Crystal record: LiAg2TaSe4 (Ima2)

LiAg2TaSe4 was modelled from LiAg2NbSe4 (P-42m; itself a constructed crystal) by replacing Nb by Ta, then rearranging the Ta and Ag atoms into a pattern of space group Ima2.

Method
r2SCAN: meta-GGA DFT (VASP), gave the structure
PBEsol: plane-wave DFT (VASP), relaxed for itself

Computing times, on virtual CPUs of a shared AMD EPYC server
Method | k-points | One run
r2SCAN (VASP) | 4×4×4 | not given
r2SCAN (GPAW) | 4×4×4 | 22 min on 8 CPUs
PBEsol (VASP) | 4×4×4 | not given
HSE06 (VASP) | 2×2×2 | not given
One run is the wall time to compute the 16-atom cell from scratch, at fixed geometry with those k-points, plus any analysis of its bands, orbitals and charges, which differs between methods.

A machine-learned potential finds that this structure, once disturbed, distorts and gains at least 42 meV per atom.

Structure
The crystal is orthorhombic (Ima2). Its primitive cell in fractional coordinates:
a, b, c = 8.361, 8.262, 8.609 Å; α, β, γ = 118.68°, 119.05°, 90°
Li 0.9895 0.0642 0.9791
Li 0.4895 0.4149 0.9791
Se 0.1508 0.8816 0.3016
Se 0.6196 0.3315 0.2392
Se 0.6148 0.8963 0.7531
Se 0.1148 0.3568 0.7531
Se 0.1196 0.4077 0.2392
Se 0.6508 0.92 0.3016
Se 0.1383 0.8963 0.7531
Se 0.6383 0.3568 0.7531
Ag 0.2377 0.2596 0.4753
Ag 0.7377 0.7157 0.4753
Ag 0.4844 0.4844 0.4688
Ag 0.9844 0.4844 0.4688
Ta 0.0149 0.0149 0.5298
Ta 0.5149 0.0149 0.5298

Stability
In r2SCAN another ordering, of space group P-42m, lies 224 meV/atom lower.

Properties
Property | Method and value
Formation energy (eV/atom) | r2SCAN gives −0.513, PBEsol gives −0.370
Volume per atom (Å³) | r2SCAN gives 27.16, PBEsol gives 24.51

It has no band gap in r2SCAN. The machine-learned potential SevenNet-0 has no result, as it relaxes the crystal to another structure.